Relaxed structures: Fm-3m GeTe(110) on R-3c LaAlO3(11-20)

3 cells of GeTe(110) on 2 of LaAlO3(11-20), with [1-1-2] along [2-201]; the film is strained by +3.9% and +3.6% in the plane and −2.0% along its normal. The learned potential PET-MAD placed the film on the substrate, for up to three pairs of terminations. DFT then relaxed up to 6 Å on each side of the interface, with the rest of the substrate held and the rest of the film rigid, and the same atoms of each slab alone.

The interface (28 Al, 33 Ge, 28 La, 84 O and 33 Te atoms), relaxed in r2SCAN+rVV10:
206
Lattice="-0.0204 7.5582 0 -10.6788 0 0 0 0 56" pbc="T T F"
O -7.018 0.018 7.611
O -1.679 0.018 7.611
O -9.016 3.761 7.607
O -3.677 3.761 7.607
O -10.692 5.671 8.515
La -8.026 5.672 8.534
O -5.353 5.671 8.515
La -2.687 5.672 8.534
La -8.016 1.891 8.576
O -5.345 1.888 8.639
La -2.677 1.891 8.576
O -0.005 1.888 8.639
Al -10.479 3.797 8.701
Al -5.139 3.797 8.701
Al -5.572 7.542 8.702
Al -0.233 7.542 8.702
O -6.788 3.825 9.711
O -1.448 3.825 9.711
O -9.264 7.513 9.72
O -3.925 7.513 9.72
O -9.502 3.83 10.21
O -4.162 3.83 10.21
O -6.55 7.504 10.211
O -1.21 7.504 10.211
O -8.012 1.89 11.195
O -2.673 1.89 11.195
Al -8.012 0.007 11.299
Al -2.673 0.007 11.299
La -5.344 1.89 11.302
La -0.005 1.89 11.302
Al -8.017 3.771 11.297
Al -2.678 3.771 11.297
La -5.354 5.671 11.322
La -0.015 5.671 11.322
O -8.025 5.668 11.389
O -2.686 5.668 11.389
O -9.459 0.08 12.514
O -4.12 0.08 12.514
O -6.569 3.7 12.512
O -1.229 3.7 12.512
O -6.806 0.086 12.78
O -1.466 0.086 12.78
O -9.224 3.691 12.78
O -3.884 3.691 12.78
O -5.355 5.669 13.825
O -0.015 5.669 13.825
Al -5.339 0 13.976
Al 0 0 13.976
La -8.014 1.89 13.976
La -2.675 1.89 13.976
Al -5.35 3.779 13.976
Al -0.01 3.779 13.976
La -8.024 5.669 13.976
La -2.685 5.669 13.976
O -5.345 1.89 14.126
O -0.005 1.89 14.126
O -6.76 3.885 15.238
O -1.42 3.885 15.238
O -9.289 7.452 15.238
O -3.95 7.452 15.238
O -9.43 3.885 15.388
O -4.09 3.885 15.388
O -6.619 7.452 15.388
O -1.28 7.452 15.388
O -8.014 1.89 16.5
O -2.675 1.89 16.5
Al -8.009 0 16.65
Al -2.67 0 16.65
La -5.345 1.89 16.65
La -0.005 1.89 16.65
Al -8.019 3.779 16.65
Al -2.68 3.779 16.65
La -5.355 5.669 16.65
La -0.015 5.669 16.65
O -8.024 5.669 16.801
O -2.685 5.669 16.801
O -9.419 0.106 17.913
O -4.08 0.106 17.913
O -6.609 3.673 17.913
O -1.27 3.673 17.913
O -6.75 0.106 18.063
O -1.41 0.106 18.063
O -9.279 3.673 18.063
O -3.939 3.673 18.063
O -5.355 5.669 19.175
O -0.015 5.669 19.175
Al -5.339 0 19.325
Al 0 0 19.325
La -8.014 1.89 19.325
La -2.675 1.89 19.325
Al -5.35 3.779 19.325
Al -0.01 3.779 19.325
La -8.024 5.669 19.325
La -2.685 5.669 19.325
O -5.345 1.89 19.476
O -0.005 1.89 19.476
O -1.475 3.865 20.511
O -9.237 7.478 20.543
O -3.897 7.477 20.518
O -6.807 3.865 20.554
O -4.132 3.848 20.795
O -9.469 3.852 20.815
O -6.575 7.479 20.813
O -1.242 7.48 20.781
O -8.005 1.89 21.948
O -2.664 1.889 21.92
La -5.339 1.902 22.012
La -0.005 1.88 21.985
Al -8.01 3.783 22.03
Al -2.668 3.787 22.002
La -5.33 5.671 22.019
La -0.038 5.666 21.981
Al -2.709 7.547 22.001
Al -8.024 7.556 22.011
O -8.026 5.667 22.128
O -2.7 5.665 22.077
O -4.196 0.058 23.086
O -1.147 3.751 23.057
O -9.433 0.016 23.163
O -6.581 3.758 23.203
O -1.48 7.553 23.52
O -6.823 0.036 23.65
O -3.879 3.741 23.569
O -9.18 3.728 23.665
Al -10.599 7.554 24.525
O -0.014 1.852 24.599
Al -0.171 3.74 24.593
Al -5.463 3.791 24.612
O -10.674 5.657 24.597
O -5.313 5.663 24.619
Al -5.152 0.023 24.66
O -5.374 1.925 24.691
La -8.051 5.719 24.666
La -2.661 1.878 24.778
La -2.659 5.662 24.759
La -7.98 1.899 24.853
O -3.631 0.012 25.641
O -1.617 3.732 25.648
O -6.818 3.873 25.9
O -9.287 7.534 25.86
Ge -10.579 0.301 27.262
Ge -7.438 4.742 27.545
Te -6.236 7.55 27.554
Te -9.657 2.834 27.696
Ge -4.011 3.085 27.814
Te -2.628 5.396 28.016
Ge -7.723 1.428 29.459
Te -9.714 6.558 29.54
Te -2.583 1.563 29.576
Te -5.998 3.786 29.584
Ge -4.319 6.842 29.567
Ge -0.706 4.262 29.716
Ge -0.485 0.351 31.704
Te -9.71 2.666 31.802
Ge -3.969 2.793 31.785
Te -2.595 5.199 31.837
Te -6.258 0.189 31.858
Ge -7.732 5.421 31.959
Ge -7.939 1.454 33.821
Te -2.599 1.454 33.821
Te -6.166 3.974 33.821
Ge -0.827 3.974 33.821
Te -9.732 6.493 33.821
Ge -4.393 6.493 33.821
Te -6.156 0.195 35.881
Ge -0.816 0.195 35.881
Te -9.722 2.714 35.881
Ge -4.383 2.714 35.881
Ge -7.949 5.233 35.881
Te -2.61 5.233 35.881
Ge -7.939 1.454 37.941
Te -2.599 1.454 37.941
Te -6.166 3.974 37.941
Ge -0.827 3.974 37.941
Te -9.732 6.493 37.941
Ge -4.393 6.493 37.941
Te -6.156 0.195 40.001
Ge -0.816 0.195 40.001
Te -9.722 2.714 40.001
Ge -4.383 2.714 40.001
Ge -7.949 5.233 40.001
Te -2.61 5.233 40.001
Ge -7.939 1.454 42.06
Te -2.599 1.454 42.06
Te -6.166 3.974 42.06
Ge -0.827 3.974 42.06
Te -9.732 6.493 42.06
Ge -4.393 6.493 42.06
Ge -4.545 2.498 43.974
Ge -8.112 5.017 43.974
Ge -0.999 7.537 43.974
Te -6.109 0.267 44.057
Te -9.675 2.787 44.057
Te -2.562 5.306 44.057
Te -2.661 1.352 46.363
Te -6.227 3.871 46.363
Te -9.794 6.39 46.363
Ge -7.882 1.523 46.522
Ge -0.769 4.043 46.522
Ge -4.336 6.562 46.522
Ge -0.712 0.335 48.138
Ge -4.278 2.854 48.138
Ge -7.845 5.374 48.138
Te -6.25 0.054 48.343
Te -9.816 2.573 48.343
Te -2.704 5.093 48.343

The strained slab of Fm-3m GeTe(110) alone (33 Ge and 33 Te atoms), relaxed in r2SCAN+rVV10:
66
Lattice="-0.0204 7.5582 0 -10.6788 0 0 0 0 34.56" pbc="T T F"
Te -6.142 0.16 6.939
Te -9.709 2.679 6.94
Te -2.596 5.199 6.94
Ge -0.573 0.481 7.129
Ge -4.139 3 7.128
Ge -7.706 5.519 7.127
Ge -7.775 1.61 8.755
Ge -0.662 4.13 8.755
Ge -4.228 6.649 8.755
Te -2.563 1.451 8.912
Te -6.13 3.97 8.912
Te -9.696 6.489 8.912
Te -6.133 0.189 11.141
Te -9.699 2.709 11.141
Te -2.586 5.228 11.142
Ge -0.575 0.497 11.223
Ge -4.141 3.017 11.223
Ge -7.708 5.535 11.223
Ge -7.87 1.503 13.149
Te -2.53 1.503 13.149
Te -6.097 4.023 13.149
Ge -0.757 4.023 13.149
Te -9.663 6.542 13.149
Ge -4.324 6.542 13.149
Te -6.087 0.244 15.209
Ge -0.747 0.244 15.209
Te -9.653 2.763 15.209
Ge -4.314 2.763 15.209
Ge -7.88 5.282 15.209
Te -2.541 5.282 15.209
Ge -7.87 1.503 17.268
Te -2.53 1.503 17.268
Te -6.097 4.023 17.268
Ge -0.757 4.023 17.268
Te -9.663 6.542 17.268
Ge -4.324 6.542 17.268
Te -6.087 0.244 19.328
Ge -0.747 0.244 19.328
Te -9.653 2.763 19.328
Ge -4.314 2.763 19.328
Ge -7.88 5.282 19.328
Te -2.541 5.282 19.328
Ge -7.87 1.503 21.388
Te -2.53 1.503 21.388
Te -6.097 4.023 21.388
Ge -0.757 4.023 21.388
Te -9.663 6.542 21.388
Ge -4.324 6.542 21.388
Ge -0.91 0.027 23.302
Ge -4.476 2.547 23.302
Ge -8.043 5.066 23.302
Te -6.039 0.316 23.384
Te -9.606 2.836 23.384
Te -2.493 5.355 23.384
Te -2.592 1.401 25.69
Te -6.158 3.92 25.69
Te -9.725 6.439 25.69
Ge -7.813 1.573 25.849
Ge -0.7 4.092 25.849
Ge -4.267 6.611 25.849
Ge -0.643 0.384 27.465
Ge -4.209 2.904 27.465
Ge -7.776 5.423 27.465
Te -6.181 0.103 27.671
Te -9.747 2.623 27.671
Te -2.635 5.142 27.671

The interface (28 Al, 33 Ge, 28 La, 84 O and 33 Te atoms), relaxed in r2SCAN+rVV10:
206
Lattice="-0.0204 7.5582 0 -10.6788 0 0 0 0 56" pbc="T T F"
O -8.99 0.021 7.607
O -3.65 0.021 7.607
O -7.043 3.759 7.609
O -1.704 3.759 7.609
La -8.025 5.67 8.548
O -5.355 5.668 8.503
La -2.686 5.67 8.548
O -0.015 5.668 8.503
O -10.682 1.89 8.635
La -8.014 1.893 8.593
O -5.343 1.89 8.635
La -2.674 1.893 8.593
Al -5.569 3.799 8.697
Al -0.229 3.799 8.697
Al -10.48 7.539 8.697
Al -5.141 7.539 8.697
O -9.275 3.832 9.762
O -3.936 3.832 9.762
O -6.774 7.505 9.757
O -1.435 7.505 9.757
O -6.558 3.844 10.186
O -1.219 3.844 10.186
O -9.491 7.489 10.185
O -4.151 7.489 10.185
O -8.014 1.889 11.194
O -2.675 1.889 11.194
Al -8.024 0.007 11.311
Al -2.685 0.007 11.311
La -5.345 1.892 11.316
La -0.006 1.892 11.316
Al -8.004 3.772 11.312
Al -2.665 3.772 11.312
La -5.355 5.67 11.33
La -0.016 5.67 11.33
O -8.023 5.67 11.417
O -2.683 5.67 11.417
O -6.634 0.082 12.605
O -1.295 0.082 12.605
O -9.393 3.697 12.607
O -4.053 3.697 12.607
O -9.291 0.105 12.715
O -3.952 0.105 12.715
O -6.736 3.671 12.714
O -1.396 3.671 12.714
O -5.355 5.669 13.839
O -0.015 5.669 13.839
Al -5.339 0 13.99
Al 0 0 13.99
La -8.014 1.89 13.99
La -2.675 1.89 13.99
Al -5.35 3.779 13.99
Al -0.01 3.779 13.99
La -8.024 5.669 13.99
La -2.685 5.669 13.99
O -5.345 1.89 14.14
O -0.005 1.89 14.14
O -6.76 3.885 15.252
O -1.42 3.885 15.252
O -9.289 7.452 15.252
O -3.95 7.452 15.252
O -9.43 3.885 15.402
O -4.09 3.885 15.402
O -6.619 7.452 15.402
O -1.28 7.452 15.402
O -8.014 1.89 16.514
O -2.675 1.89 16.514
Al -8.009 0 16.664
Al -2.67 0 16.664
La -5.345 1.89 16.664
La -0.005 1.89 16.664
Al -8.019 3.779 16.664
Al -2.68 3.779 16.664
La -5.355 5.669 16.664
La -0.015 5.669 16.664
O -8.024 5.669 16.815
O -2.685 5.669 16.815
O -9.419 0.106 17.926
O -4.08 0.106 17.926
O -6.609 3.673 17.926
O -1.27 3.673 17.926
O -6.75 0.106 18.077
O -1.41 0.106 18.077
O -9.279 3.673 18.077
O -3.939 3.673 18.077
O -5.355 5.669 19.189
O -0.015 5.669 19.189
Al -5.339 0 19.339
Al 0 0 19.339
La -8.014 1.89 19.339
La -2.675 1.89 19.339
Al -5.35 3.779 19.339
Al -0.01 3.779 19.339
La -8.024 5.669 19.339
La -2.685 5.669 19.339
O -5.345 1.89 19.49
O -0.005 1.89 19.49
O -3.96 3.892 20.6
O -6.747 7.439 20.617
O -9.324 3.903 20.668
O -6.646 3.869 20.748
O -1.307 3.87 20.717
O -9.399 7.465 20.748
O -4.05 7.48 20.715
O -1.372 7.452 20.656
O -8.024 1.894 21.895
O -2.656 1.894 21.897
Al -7.979 -0.001 22.038
Al -2.637 0.003 22.023
La -10.663 1.879 22.027
La -5.355 1.898 21.999
Al -2.704 3.788 21.981
La -10.681 5.673 22.029
La -5.357 5.684 21.998
Al -8.035 3.785 22.068
O -2.677 5.674 22.13
O -8.016 5.671 22.201
O -6.527 0.109 23.136
O -4.157 3.704 23.112
O -1.223 0.082 23.238
O -9.429 3.688 23.257
O -3.891 0.083 23.526
O -1.435 3.718 23.521
O -9.22 0.069 23.63
O -6.804 3.701 23.645
O -5.319 5.694 24.52
Al -5.47 0.04 24.591
Al -10.564 3.754 24.607
Al -5.166 3.777 24.623
O -0.058 5.662 24.603
Al -0.153 0.015 24.706
La -2.699 1.936 24.711
La -2.707 5.649 24.658
O -5.299 1.901 24.778
O -0.037 1.897 24.801
La -7.966 5.708 24.813
La -7.996 1.849 24.927
O -3.648 3.848 25.62
O -6.906 7.533 25.682
O -1.649 7.444 25.883
O -9.319 3.91 25.984
Ge -2.981 7.508 27.336
Ge -10.414 4.629 27.406
Te -9.388 7.25 27.619
Te -5.922 4.687 27.689
Te -2.014 2.372 27.923
Ge -7.302 2.42 28.017
Ge -7.443 6.21 29.514
Ge -0.242 1.058 29.65
Ge -3.865 3.711 29.611
Te -2.198 6.055 29.569
Te -5.767 0.985 29.656
Te -9.276 3.437 29.657
Te -2.223 2.211 31.801
Ge -7.164 2.343 31.813
Te -5.787 4.753 31.809
Ge -3.668 7.397 31.755
Ge -0.16 4.946 31.921
Te -9.33 7.223 31.854
Te -5.724 1.009 33.831
Ge -0.385 1.009 33.831
Te -9.291 3.528 33.831
Ge -3.952 3.528 33.831
Ge -7.518 6.048 33.831
Te -2.179 6.048 33.831
Ge -7.508 2.268 35.891
Te -2.168 2.268 35.891
Te -5.735 4.788 35.891
Ge -0.395 4.788 35.891
Te -9.301 7.307 35.891
Ge -3.962 7.307 35.891
Te -5.724 1.009 37.951
Ge -0.385 1.009 37.951
Te -9.291 3.528 37.951
Ge -3.952 3.528 37.951
Ge -7.518 6.048 37.951
Te -2.179 6.048 37.951
Ge -7.508 2.268 40.011
Te -2.168 2.268 40.011
Te -5.735 4.788 40.011
Ge -0.395 4.788 40.011
Te -9.301 7.307 40.011
Ge -3.962 7.307 40.011
Te -5.724 1.009 42.07
Ge -0.385 1.009 42.07
Te -9.291 3.528 42.07
Ge -3.952 3.528 42.07
Ge -7.518 6.048 42.07
Te -2.179 6.048 42.07
Ge -7.67 2.052 43.984
Ge -0.558 4.572 43.984
Ge -4.124 7.091 43.984
Te -2.121 2.341 44.067
Te -5.687 4.861 44.067
Te -9.254 7.38 44.067
Te -5.786 0.906 46.373
Te -9.352 3.425 46.373
Te -2.24 5.945 46.373
Ge -0.328 1.078 46.532
Ge -3.895 3.598 46.532
Ge -7.461 6.117 46.532
Ge -7.403 2.409 48.148
Ge -0.291 4.928 48.148
Ge -3.857 7.448 48.148
Te -2.262 2.128 48.353
Te -5.829 4.647 48.353
Te -9.395 7.167 48.353

The interface (28 Al, 33 Ge, 28 La, 84 O and 33 Te atoms), relaxed in r2SCAN+rVV10:
206
Lattice="-0.0204 7.5582 0 -10.6788 0 0 0 0 56" pbc="T T F"
O -9.022 0.021 7.502
O -3.682 0.021 7.502
O -9.048 3.772 7.546
O -3.709 3.772 7.546
O -5.52 5.679 8.348
O -0.18 5.679 8.348
La -8.076 1.896 8.489
O -5.452 1.883 8.515
La -2.736 1.896 8.489
O -0.112 1.883 8.515
La -8.083 5.682 8.47
La -2.744 5.682 8.47
Al -10.54 3.81 8.615
Al -5.201 3.81 8.615
Al -10.53 7.535 8.593
Al -5.19 7.535 8.593
O -6.767 3.824 9.698
O -1.428 3.824 9.698
O -6.718 7.517 9.776
O -1.378 7.517 9.776
O -9.435 7.45 10.018
O -4.096 7.45 10.018
O -9.489 3.871 10.087
O -4.15 3.871 10.087
O -8.032 1.891 11.089
O -2.693 1.891 11.089
Al -8.014 0.006 11.213
Al -2.675 0.006 11.213
La -5.359 1.877 11.216
La -0.02 1.877 11.216
Al -8.011 3.773 11.212
Al -2.672 3.773 11.212
La -5.397 5.689 11.241
La -0.058 5.689 11.241
O -7.969 5.666 11.332
O -2.629 5.666 11.332
O -6.587 3.672 12.456
O -1.248 3.672 12.456
O -9.346 0.093 12.566
O -6.683 0.099 12.561
O -4.007 0.093 12.566
O -1.344 0.099 12.561
O -9.243 3.693 12.676
O -3.903 3.693 12.676
O -5.355 5.669 13.74
O -0.015 5.669 13.74
Al -5.339 0 13.891
Al 0 0 13.891
La -8.014 1.89 13.891
La -2.675 1.89 13.891
Al -5.35 3.779 13.891
Al -0.01 3.779 13.891
La -8.024 5.669 13.891
La -2.685 5.669 13.891
O -5.345 1.89 14.041
O -0.005 1.89 14.041
O -6.76 3.885 15.153
O -1.42 3.885 15.153
O -9.289 7.452 15.153
O -3.95 7.452 15.153
O -9.43 3.885 15.303
O -4.09 3.885 15.303
O -6.619 7.452 15.303
O -1.28 7.452 15.303
O -8.014 1.89 16.415
O -2.675 1.89 16.415
Al -8.009 0 16.566
Al -2.67 0 16.566
La -5.345 1.89 16.566
La -0.005 1.89 16.566
Al -8.019 3.779 16.566
Al -2.68 3.779 16.566
La -5.355 5.669 16.566
La -0.015 5.669 16.566
O -8.024 5.669 16.716
O -2.685 5.669 16.716
O -9.419 0.106 17.828
O -4.08 0.106 17.828
O -6.609 3.673 17.828
O -1.27 3.673 17.828
O -6.75 0.106 17.978
O -1.41 0.106 17.978
O -9.279 3.673 17.978
O -3.939 3.673 17.978
O -5.355 5.669 19.09
O -0.015 5.669 19.09
Al -5.339 0 19.24
Al 0 0 19.24
La -8.014 1.89 19.24
La -2.675 1.89 19.24
Al -5.35 3.779 19.24
Al -0.01 3.779 19.24
La -8.024 5.669 19.24
La -2.685 5.669 19.24
O -5.345 1.89 19.391
O -0.005 1.89 19.391
O -3.907 7.466 20.446
O -9.341 3.89 20.549
O -9.271 7.468 20.502
O -6.686 3.903 20.597
O -4.027 3.874 20.602
O -1.345 3.883 20.585
O -6.59 7.439 20.697
O -1.264 7.449 20.674
O -7.934 1.891 21.758
O -2.62 1.893 21.801
La -5.392 1.905 21.919
La -0.024 1.899 21.886
Al -8.036 3.782 21.927
Al -2.684 3.792 21.932
La -10.688 5.653 21.907
La -5.352 5.676 21.926
Al -2.694 7.549 21.908
Al -7.988 0.005 21.956
O -8.045 5.673 22.094
O -2.695 5.671 22.057
O -4.169 0.117 23.011
O -9.409 0.152 23.147
O -9.465 3.617 23.063
O -4.033 3.677 23.216
O -1.438 0.069 23.419
O -6.766 3.721 23.433
O -1.384 3.719 23.374
O -6.775 0.078 23.472
O -0.088 5.686 24.445
Al -10.585 0.019 24.476
Al -5.187 0.035 24.545
Al -10.541 3.772 24.5
Al -5.247 3.754 24.532
O -5.397 5.669 24.5
La -2.682 1.875 24.606
O -5.451 1.904 24.712
La -8.018 5.681 24.691
La -2.716 5.651 24.687
La -8.047 1.91 24.804
O -0.143 1.885 24.766
O -9.069 3.88 25.528
O -3.597 7.549 25.469
O -9.289 7.463 25.793
O -4.005 3.841 25.858
Ge -10.146 0.043 27.527
Ge -3.531 2.968 27.496
Te -5.664 7.438 27.624
Te -1.53 4.783 27.693
Ge -6.895 5.089 27.839
Te -8.74 2.29 28.029
Te -5.304 3.672 29.578
Te -8.806 6.005 29.552
Ge -6.887 1.24 29.695
Ge -10.477 3.683 29.709
Te -1.713 1.085 29.812
Ge -3.247 6.299 29.758
Ge -10.584 0.164 31.835
Ge -3.202 2.465 31.813
Te -1.784 4.871 31.828
Te -8.888 2.34 31.942
Te -5.201 7.294 31.896
Ge -6.849 5.1 32.02
Ge -7.029 1.084 33.902
Te -1.689 1.084 33.902
Ge -10.595 3.603 33.902
Te -5.256 3.603 33.902
Te -8.822 6.123 33.902
Ge -3.483 6.123 33.902
Te -8.812 2.344 35.962
Ge -3.473 2.344 35.962
Ge -7.039 4.863 35.962
Te -1.7 4.863 35.962
Ge -10.605 7.382 35.962
Te -5.266 7.382 35.962
Ge -7.029 1.084 38.022
Te -1.689 1.084 38.022
Ge -10.595 3.603 38.022
Te -5.256 3.603 38.022
Te -8.822 6.123 38.022
Ge -3.483 6.123 38.022
Te -8.812 2.344 40.081
Ge -3.473 2.344 40.081
Ge -7.039 4.863 40.081
Te -1.7 4.863 40.081
Ge -10.605 7.382 40.081
Te -5.266 7.382 40.081
Ge -7.029 1.084 42.141
Te -1.689 1.084 42.141
Ge -10.595 3.603 42.141
Te -5.256 3.603 42.141
Te -8.822 6.123 42.141
Ge -3.483 6.123 42.141
Ge -3.635 2.127 44.055
Te -8.765 2.416 44.137
Ge -7.202 4.647 44.055
Te -1.652 4.936 44.137
Ge -0.089 7.166 44.055
Te -5.219 7.455 44.137
Te -1.751 0.981 46.443
Te -5.317 3.501 46.443
Te -8.884 6.02 46.443
Ge -6.972 1.153 46.602
Ge -10.538 3.672 46.602
Ge -3.426 6.192 46.602
Ge -3.368 2.484 48.218
Ge -6.934 5.003 48.218
Ge -10.501 7.523 48.218
Te -8.906 2.203 48.424
Te -1.794 4.722 48.424
Te -5.36 7.242 48.424
